Relaxed structures: P63/mmc MoS2(0001) on Immm RbO(011)

13 cells of MoS2(0001) on 6 of RbO(011), with [4-510] along [100]; the film is strained by +4.2% and −3.3% in the plane and +0.5% along its normal. The learned potential PET-MAD placed the film on the substrate, for up to three pairs of terminations. DFT then relaxed up to 6 Å on each side of the interface, with the rest of the substrate held and the rest of the film rigid, and the same atoms of each slab alone.

The interface (52 Mo, 48 O, 48 Rb and 104 S atoms), relaxed in r2SCAN+rVV10:
252
Lattice="-8.2801 0 0 2.07 -13.8101 0 0 0 56" pbc="T T F"
Rb -6.223 -12.182 7.555
Rb -2.083 -12.182 7.555
Rb -4.153 -7.579 7.555
Rb -0.013 -7.579 7.555
Rb -6.223 -2.975 7.555
Rb -2.083 -2.975 7.555
O -6.226 -9.355 8.111
O -2.086 -9.355 8.111
O -4.156 -4.752 8.111
O -0.016 -4.752 8.111
O -6.226 -0.148 8.111
O -2.086 -0.148 8.111
O -4.157 -12.97 9.259
O -0.017 -12.97 9.259
O -6.228 -8.367 9.259
O -2.087 -8.367 9.259
O -4.157 -3.763 9.259
O -0.017 -3.763 9.259
Rb -4.151 -10.162 9.8
Rb -0.012 -10.162 9.8
Rb -6.222 -5.559 9.8
Rb -2.082 -5.559 9.8
Rb -4.151 -0.956 9.8
Rb -0.012 -0.956 9.8
Rb -4.14 -12.904 12.122
Rb 0 -12.904 12.122
Rb -6.21 -8.301 12.122
Rb -2.07 -8.301 12.122
Rb -4.14 -3.698 12.122
Rb 0 -3.698 12.122
O -4.14 -10.106 12.659
O 0 -10.106 12.659
O -6.21 -5.503 12.659
O -2.07 -5.503 12.659
O -4.14 -0.9 12.659
O 0 -0.9 12.659
O -6.21 -13.73 13.815
O -2.07 -13.73 13.815
O -4.14 -9.127 13.815
O 0 -9.127 13.815
O -6.21 -4.524 13.815
O -2.07 -4.524 13.815
Rb -6.21 -10.932 14.351
Rb -2.07 -10.932 14.351
Rb -4.14 -6.329 14.351
Rb 0 -6.329 14.351
Rb -6.21 -1.726 14.351
Rb -2.07 -1.726 14.351
Rb -6.21 -13.661 16.663
Rb -2.07 -13.661 16.663
Rb -4.14 -9.058 16.663
Rb 0 -9.058 16.663
Rb -6.21 -4.454 16.663
Rb -2.07 -4.454 16.663
O -6.21 -10.863 17.199
O -2.07 -10.863 17.199
O -4.14 -6.26 17.199
O 0 -6.26 17.199
O -6.21 -1.656 17.199
O -2.07 -1.656 17.199
O -6.21 -9.884 18.356
O -2.07 -9.884 18.356
O -4.14 -5.28 18.356
O 0 -5.28 18.356
O -6.21 -0.677 18.356
O -2.07 -0.677 18.356
Rb -4.139 -11.688 18.908
Rb 0.002 -11.687 18.908
Rb -6.212 -7.076 18.918
Rb -2.073 -7.075 18.917
Rb -4.137 -2.48 18.917
Rb 0.004 -2.481 18.917
Rb -6.2 -9.813 21.225
Rb -2.043 -9.809 21.224
Rb -6.189 -0.617 21.24
Rb -2.035 -0.614 21.238
Rb -4.157 -5.208 21.271
Rb -0.017 -5.21 21.269
O -4.123 -11.653 21.756
O 0.036 -11.648 21.767
O -6.24 -7.048 21.793
O -2.087 -7.05 21.792
O -4.114 -2.455 21.806
O 0.031 -2.446 21.812
O -4.116 -10.625 22.815
O 0.023 -10.62 22.829
O -4.113 -1.403 22.841
O -6.231 -6.037 22.867
O -2.094 -6.036 22.864
O 0.033 -1.396 22.854
Rb -2.034 -12.409 23.524
Rb -6.177 -12.377 23.617
Rb -4.174 -7.855 23.566
Rb -0.033 -7.81 23.641
Rb -2.031 -3.148 23.637
Rb -6.188 -3.18 23.658
S -5.319 -13.632 26.791
S -2.303 -12.566 26.814
S 0.724 -11.502 26.786
S -4.523 -10.438 26.782
S -1.504 -9.374 26.782
S -6.748 -8.314 26.786
S -3.726 -7.244 26.809
S -0.705 -6.187 26.786
S -5.956 -5.13 26.786
S -2.944 -4.07 26.8
S 0.09 -3.004 26.784
S -5.16 -1.936 26.792
S -2.14 -0.877 26.781
Mo -0.521 -12.913 28.338
Mo -5.779 -11.848 28.331
Mo -2.756 -10.781 28.337
Mo 0.27 -9.724 28.328
Mo -4.982 -8.666 28.336
Mo -1.952 -7.598 28.338
Mo -7.212 -6.535 28.332
Mo -4.192 -5.473 28.344
Mo -1.162 -4.414 28.334
Mo -6.416 -3.352 28.333
Mo -3.391 -2.285 28.337
Mo -0.369 -1.227 28.33
Mo -5.624 -0.169 28.343
S -5.329 -13.626 29.882
S -2.297 -12.562 29.885
S 0.73 -11.498 29.879
S -4.528 -10.441 29.883
S -1.497 -9.376 29.881
S -6.757 -8.315 29.877
S -3.728 -7.254 29.886
S -0.701 -6.188 29.882
S -5.965 -5.127 29.885
S -2.932 -4.063 29.885
S 0.09 -3.002 29.878
S -5.164 -1.945 29.886
S -2.136 -0.879 29.883
S -0.482 -12.89 32.98
S -5.736 -11.828 32.98
S -2.711 -10.766 32.98
S 0.315 -9.703 32.98
S -4.94 -8.641 32.98
S -1.915 -7.579 32.98
S -7.169 -6.516 32.98
S -4.144 -5.454 32.98
S -1.119 -4.392 32.98
S -6.373 -3.329 32.98
S -3.348 -2.267 32.98
S -0.322 -1.205 32.98
S -5.577 -0.142 32.98
Mo -5.277 -13.603 34.532
Mo -2.251 -12.541 34.532
Mo 0.774 -11.479 34.532
Mo -4.48 -10.416 34.532
Mo -1.455 -9.354 34.532
Mo -6.71 -8.292 34.532
Mo -3.684 -7.23 34.532
Mo -0.659 -6.167 34.532
Mo -5.913 -5.105 34.532
Mo -2.888 -4.043 34.532
Mo 0.137 -2.98 34.532
Mo -5.117 -1.918 34.532
Mo -2.092 -0.856 34.532
S -0.481 -12.89 36.085
S -5.736 -11.828 36.085
S -2.711 -10.766 36.085
S 0.315 -9.703 36.085
S -4.94 -8.641 36.085
S -1.914 -7.579 36.085
S -7.169 -6.516 36.085
S -4.144 -5.454 36.085
S -1.118 -4.392 36.085
S -6.373 -3.329 36.085
S -3.348 -2.267 36.085
S -0.322 -1.205 36.085
S -5.577 -0.142 36.085
S -5.273 -13.611 39.213
S -2.248 -12.548 39.213
S 0.778 -11.486 39.213
S -4.477 -10.424 39.213
S -1.451 -9.361 39.213
S -6.706 -8.299 39.213
S -3.681 -7.237 39.213
S -0.655 -6.174 39.213
S -5.91 -5.112 39.213
S -2.885 -4.05 39.213
S 0.141 -2.987 39.213
S -5.114 -1.925 39.213
S -2.088 -0.863 39.213
Mo -0.478 -12.896 40.765
Mo -5.732 -11.834 40.765
Mo -2.707 -10.772 40.765
Mo 0.318 -9.71 40.765
Mo -4.936 -8.647 40.765
Mo -1.911 -7.585 40.765
Mo -7.165 -6.523 40.765
Mo -4.14 -5.46 40.765
Mo -1.115 -4.398 40.765
Mo -6.369 -3.336 40.765
Mo -3.344 -2.273 40.765
Mo -0.319 -1.211 40.765
Mo -5.573 -0.149 40.765
S -5.272 -13.611 42.318
S -2.247 -12.549 42.318
S 0.779 -11.487 42.318
S -4.476 -10.424 42.318
S -1.45 -9.362 42.318
S -6.705 -8.3 42.318
S -3.68 -7.238 42.318
S -0.654 -6.175 42.318
S -5.909 -5.113 42.318
S -2.883 -4.051 42.318
S 0.142 -2.988 42.318
S -5.113 -1.926 42.318
S -2.087 -0.864 42.318
S -0.452 -12.896 45.373
S -5.707 -11.833 45.373
S -2.681 -10.771 45.373
S 0.344 -9.709 45.373
S -4.911 -8.646 45.373
S -1.885 -7.584 45.373
S -7.14 -6.522 45.373
S -4.115 -5.46 45.373
S -1.089 -4.397 45.373
S -6.344 -3.335 45.373
S -3.318 -2.273 45.373
S -0.293 -1.21 45.373
S -5.548 -0.148 45.373
Mo -5.249 -13.611 46.926
Mo -2.224 -12.548 46.926
Mo 0.802 -11.486 46.926
Mo -4.453 -10.424 46.926
Mo -1.428 -9.361 46.926
Mo -6.682 -8.299 46.926
Mo -3.657 -7.237 46.926
Mo -0.632 -6.175 46.926
Mo -5.886 -5.112 46.926
Mo -2.861 -4.05 46.926
Mo 0.165 -2.988 46.926
Mo -5.09 -1.925 46.926
Mo -2.065 -0.863 46.926
S -0.453 -12.897 48.478
S -5.707 -11.835 48.478
S -2.682 -10.772 48.478
S 0.343 -9.71 48.478
S -4.911 -8.648 48.478
S -1.886 -7.585 48.478
S -7.141 -6.523 48.478
S -4.115 -5.461 48.478
S -1.09 -4.398 48.478
S -6.344 -3.336 48.478
S -3.319 -2.274 48.478
S -0.294 -1.211 48.478
S -5.548 -0.149 48.478

The strained slab of P63/mmc MoS2(0001) alone (52 Mo and 104 S atoms), relaxed in r2SCAN+rVV10:
156
Lattice="-8.2801 0 0 2.07 -13.8101 0 0 0 35.84" pbc="T T F"
S -5.326 -13.631 7.092
S -2.301 -12.569 7.092
S 0.725 -11.506 7.092
S -4.53 -10.444 7.092
S -1.505 -9.382 7.093
S -6.759 -8.319 7.092
S -3.734 -7.257 7.092
S -0.709 -6.194 7.092
S -5.963 -5.133 7.092
S -2.938 -4.07 7.092
S 0.088 -3.008 7.092
S -5.166 -1.945 7.092
S -2.141 -0.883 7.092
Mo -0.532 -12.917 8.645
Mo -5.787 -11.855 8.645
Mo -2.762 -10.793 8.645
Mo 0.264 -9.73 8.645
Mo -4.991 -8.668 8.645
Mo -1.965 -7.606 8.645
Mo -7.22 -6.543 8.645
Mo -4.195 -5.481 8.645
Mo -1.169 -4.419 8.645
Mo -6.424 -3.356 8.645
Mo -3.398 -2.294 8.645
Mo -0.373 -1.232 8.645
Mo -5.627 -0.17 8.645
S -5.329 -13.63 10.196
S -2.304 -12.568 10.196
S 0.722 -11.505 10.196
S -4.533 -10.443 10.197
S -1.508 -9.38 10.196
S -6.762 -8.319 10.197
S -3.737 -7.256 10.197
S -0.712 -6.194 10.197
S -5.966 -5.131 10.196
S -2.941 -4.069 10.196
S 0.085 -3.006 10.196
S -5.17 -1.945 10.196
S -2.145 -0.882 10.197
S -0.511 -12.919 13.25
S -5.766 -11.857 13.25
S -2.74 -10.794 13.25
S 0.285 -9.732 13.25
S -4.97 -8.67 13.25
S -1.944 -7.607 13.25
S -7.199 -6.545 13.25
S -4.173 -5.483 13.25
S -1.148 -4.42 13.25
S -6.403 -3.358 13.25
S -3.377 -2.296 13.25
S -0.352 -1.234 13.25
S -5.606 -0.171 13.25
Mo -5.306 -13.632 14.803
Mo -2.28 -12.57 14.803
Mo 0.745 -11.508 14.803
Mo -4.51 -10.445 14.803
Mo -1.484 -9.383 14.803
Mo -6.739 -8.321 14.803
Mo -3.714 -7.258 14.803
Mo -0.688 -6.196 14.803
Mo -5.943 -5.134 14.803
Mo -2.917 -4.071 14.803
Mo 0.108 -3.009 14.803
Mo -5.147 -1.947 14.803
Mo -2.121 -0.884 14.803
S -0.511 -12.919 16.355
S -5.766 -11.857 16.355
S -2.74 -10.794 16.355
S 0.285 -9.732 16.355
S -4.969 -8.67 16.355
S -1.944 -7.607 16.355
S -7.199 -6.545 16.355
S -4.173 -5.483 16.355
S -1.148 -4.42 16.355
S -6.402 -3.358 16.355
S -3.377 -2.296 16.355
S -0.352 -1.234 16.355
S -5.606 -0.171 16.355
S -5.302 -13.639 19.484
S -2.277 -12.577 19.484
S 0.748 -11.515 19.484
S -4.506 -10.452 19.484
S -1.481 -9.39 19.484
S -6.735 -8.328 19.484
S -3.71 -7.265 19.484
S -0.685 -6.203 19.484
S -5.939 -5.141 19.484
S -2.914 -4.078 19.484
S 0.111 -3.016 19.484
S -5.143 -1.954 19.484
S -2.118 -0.891 19.484
Mo -0.507 -12.925 21.035
Mo -5.762 -11.863 21.035
Mo -2.736 -10.801 21.035
Mo 0.289 -9.738 21.035
Mo -4.966 -8.676 21.035
Mo -1.94 -7.614 21.035
Mo -7.195 -6.551 21.035
Mo -4.169 -5.489 21.035
Mo -1.144 -4.427 21.035
Mo -6.399 -3.364 21.035
Mo -3.373 -2.302 21.035
Mo -0.348 -1.24 21.035
Mo -5.603 -0.177 21.035
S -5.301 -13.64 22.588
S -2.276 -12.578 22.588
S 0.749 -11.515 22.588
S -4.505 -10.453 22.588
S -1.48 -9.391 22.588
S -6.734 -8.329 22.588
S -3.709 -7.266 22.588
S -0.684 -6.204 22.588
S -5.938 -5.142 22.588
S -2.913 -4.079 22.588
S 0.112 -3.017 22.588
S -5.142 -1.955 22.588
S -2.117 -0.892 22.588
S -0.482 -12.924 25.644
S -5.736 -11.862 25.644
S -2.711 -10.8 25.644
S 0.315 -9.738 25.644
S -4.94 -8.675 25.644
S -1.915 -7.613 25.644
S -7.169 -6.551 25.644
S -4.144 -5.488 25.644
S -1.119 -4.426 25.644
S -6.373 -3.364 25.644
S -3.348 -2.301 25.644
S -0.322 -1.239 25.644
S -5.577 -0.177 25.644
Mo -5.279 -13.639 27.196
Mo -2.253 -12.577 27.196
Mo 0.772 -11.515 27.196
Mo -4.482 -10.453 27.196
Mo -1.457 -9.39 27.196
Mo -6.712 -8.328 27.196
Mo -3.686 -7.266 27.196
Mo -0.661 -6.203 27.196
Mo -5.916 -5.141 27.196
Mo -2.89 -4.079 27.196
Mo 0.135 -3.016 27.196
Mo -5.119 -1.954 27.196
Mo -2.094 -0.892 27.196
S -0.482 -12.926 28.748
S -5.737 -11.863 28.748
S -2.711 -10.801 28.748
S 0.314 -9.739 28.748
S -4.941 -8.676 28.748
S -1.915 -7.614 28.748
S -7.17 -6.552 28.748
S -4.144 -5.489 28.748
S -1.119 -4.427 28.748
S -6.374 -3.365 28.748
S -3.348 -2.302 28.748
S -0.323 -1.24 28.748
S -5.578 -0.178 28.748
